Relaxed structures: Mo2N

In Mo2N, every Mo atom was replaced by Ti, Nb or W. Each began in the structure of Mo2N, and the atoms and the lattice relaxed within its symmetry.

Mo2N (P63/mmc), relaxed in PBEsol (our DFT code):
{"group": "P6_3/mmc", "cell": {"a": 2.843, "c": 10.116}, "sites": [["Mo", "4f", "1/3", "2/3", 0.6125], ["N", "2c", "1/3", "2/3", 0.25]]}

Mo2N (P63/mmc), relaxed in LDA (GPAW):
{"group": "P6_3/mmc", "cell": {"a": 2.824, "c": 10.029}, "sites": [["Mo", "4f", "1/3", "2/3", 0.6127], ["N", "2c", "1/3", "2/3", 0.25]]}

Mo2N (P63/mmc), relaxed in TM (VASP):
{"group": "P6_3/mmc", "cell": {"a": 2.856, "c": 10.205}, "sites": [["Mo", "4f", "1/3", "2/3", 0.6122], ["N", "2c", "1/3", "2/3", 0.25]]}

Mo2N (P63/mmc), relaxed in HSE06 (our DFT code):
{"group": "P6_3/mmc", "cell": {"a": 2.832, "c": 10.184}, "sites": [["Mo", "4f", "1/3", "2/3", 0.6135], ["N", "2c", "1/3", "2/3", 0.25]]}

Mo2N (P63/mmc), relaxed in HSE12s+SOC (our DFT code):
{"group": "P6_3/mmc", "cell": {"a": 2.824, "c": 10.161}, "sites": [["Mo", "4f", "1/3", "2/3", 0.6137], ["N", "2c", "1/3", "2/3", 0.25]]}

Ti2N (P63/mmc), unstable to distortion according to a learned potential, relaxed in LDA (GPAW):
{"group": "P6_3/mmc", "cell": {"a": 2.864, "c": 10.063}, "sites": [["N", "2c", "1/3", "2/3", 0.25], ["Ti", "4f", "1/3", "2/3", 0.6208]]}

Ti2N (P63/mmc), unstable to distortion according to a learned potential, relaxed in r2SCAN (our DFT code):
{"group": "P6_3/mmc", "cell": {"a": 2.924, "c": 10.129}, "sites": [["N", "2c", "1/3", "2/3", 0.25], ["Ti", "4f", "1/3", "2/3", 0.6212]]}

Ti2N (P63/mmc), unstable to distortion according to a learned potential, relaxed in TM (VASP):
{"group": "P6_3/mmc", "cell": {"a": 2.908, "c": 10.208}, "sites": [["N", "2c", "1/3", "2/3", 0.25], ["Ti", "4f", "1/3", "2/3", 0.6203]]}

Ti2N (P63/mmc), unstable to distortion according to a learned potential, relaxed in HSE06 (our DFT code):
{"group": "P6_3/mmc", "cell": {"a": 2.935, "c": 9.986}, "sites": [["N", "2c", "1/3", "2/3", 0.25], ["Ti", "4f", "1/3", "2/3", 0.6225]]}

Ti2N (P63/mmc), unstable to distortion according to a learned potential, relaxed in HSE12s+SOC (our DFT code):
{"group": "P6_3/mmc", "cell": {"a": 2.942, "c": 9.924}, "sites": [["N", "2c", "1/3", "2/3", 0.25], ["Ti", "4f", "1/3", "2/3", 0.6234]]}

Nb2N (P63/mmc), unstable to distortion according to a learned potential, relaxed in PBEsol (our DFT code):
{"group": "P6_3/mmc", "cell": {"a": 2.925, "c": 10.762}, "sites": [["N", "2c", "1/3", "2/3", 0.25], ["Nb", "4f", "1/3", "2/3", 0.6177]]}

Nb2N (P63/mmc), unstable to distortion according to a learned potential, relaxed in LDA (GPAW):
{"group": "P6_3/mmc", "cell": {"a": 2.9, "c": 10.674}, "sites": [["N", "2c", "1/3", "2/3", 0.25], ["Nb", "4f", "1/3", "2/3", 0.6179]]}

Nb2N (P63/mmc), unstable to distortion according to a learned potential, relaxed in r2SCAN (our DFT code):
{"group": "P6_3/mmc", "cell": {"a": 2.946, "c": 10.838}, "sites": [["N", "2c", "1/3", "2/3", 0.25], ["Nb", "4f", "1/3", "2/3", 0.6177]]}

Nb2N (P63/mmc), unstable to distortion according to a learned potential, relaxed in TM (VASP):
{"group": "P6_3/mmc", "cell": {"a": 2.938, "c": 10.814}, "sites": [["N", "2c", "1/3", "2/3", 0.25], ["Nb", "4f", "1/3", "2/3", 0.6173]]}

Nb2N (P63/mmc), unstable to distortion according to a learned potential, relaxed in HSE06 (our DFT code):
{"group": "P6_3/mmc", "cell": {"a": 2.932, "c": 10.773}, "sites": [["N", "2c", "1/3", "2/3", 0.25], ["Nb", "4f", "1/3", "2/3", 0.6181]]}

Nb2N (P63/mmc), unstable to distortion according to a learned potential, relaxed in HSE12s+SOC (our DFT code):
{"group": "P6_3/mmc", "cell": {"a": 2.928, "c": 10.752}, "sites": [["N", "2c", "1/3", "2/3", 0.25], ["Nb", "4f", "1/3", "2/3", 0.6182]]}

W2N (P63/mmc), relaxed in PBEsol (our DFT code):
{"group": "P6_3/mmc", "cell": {"a": 2.844, "c": 10.253}, "sites": [["N", "2c", "1/3", "2/3", 0.25], ["W", "4f", "1/3", "2/3", 0.6117]]}

W2N (P63/mmc), relaxed in LDA (GPAW):
{"group": "P6_3/mmc", "cell": {"a": 2.826, "c": 10.165}, "sites": [["N", "2c", "1/3", "2/3", 0.25], ["W", "4f", "1/3", "2/3", 0.6118]]}

W2N (P63/mmc), relaxed in TM (VASP):
{"group": "P6_3/mmc", "cell": {"a": 2.854, "c": 10.327}, "sites": [["N", "2c", "1/3", "2/3", 0.25], ["W", "4f", "1/3", "2/3", 0.6112]]}

W2N (P63/mmc), relaxed in HSE12s+SOC (our DFT code):
{"group": "P6_3/mmc", "cell": {"a": 2.834, "c": 10.278}, "sites": [["N", "2c", "1/3", "2/3", 0.25], ["W", "4f", "1/3", "2/3", 0.6124]]}

Nb2N (P63/mmc), held on the lattice of Mo2N, relaxed in PBEsol (our DFT code):
{"group": "P6_3/mmc", "cell": {"a": 2.843, "c": 10.116}, "sites": [["N", "2c", "1/3", "2/3", 0.25], ["Nb", "4f", "1/3", "2/3", 0.6149]]}

Nb2N (P63/mmc), held on the lattice of Mo2N, relaxed in LDA (GPAW):
{"group": "P6_3/mmc", "cell": {"a": 2.824, "c": 10.03}, "sites": [["N", "2c", "1/3", "2/3", 0.25], ["Nb", "4f", "1/3", "2/3", 0.615]]}

Nb2N (P63/mmc), held on the lattice of Mo2N, relaxed in r2SCAN (our DFT code):
{"group": "P6_3/mmc", "cell": {"a": 2.856, "c": 10.207}, "sites": [["N", "2c", "1/3", "2/3", 0.25], ["Nb", "4f", "1/3", "2/3", 0.6149]]}

Nb2N (P63/mmc), held on the lattice of Mo2N, relaxed in TM (VASP):
{"group": "P6_3/mmc", "cell": {"a": 2.856, "c": 10.205}, "sites": [["N", "2c", "1/3", "2/3", 0.25], ["Nb", "4f", "1/3", "2/3", 0.6148]]}

Nb2N (P63/mmc), held on the lattice of Mo2N, relaxed in HSE06 (our DFT code):
{"group": "P6_3/mmc", "cell": {"a": 2.832, "c": 10.183}, "sites": [["N", "2c", "1/3", "2/3", 0.25], ["Nb", "4f", "1/3", "2/3", 0.6151]]}

Nb2N (P63/mmc), held on the lattice of Mo2N, relaxed in HSE12s+SOC (our DFT code):
{"group": "P6_3/mmc", "cell": {"a": 2.824, "c": 10.162}, "sites": [["N", "2c", "1/3", "2/3", 0.25], ["Nb", "4f", "1/3", "2/3", 0.6153]]}
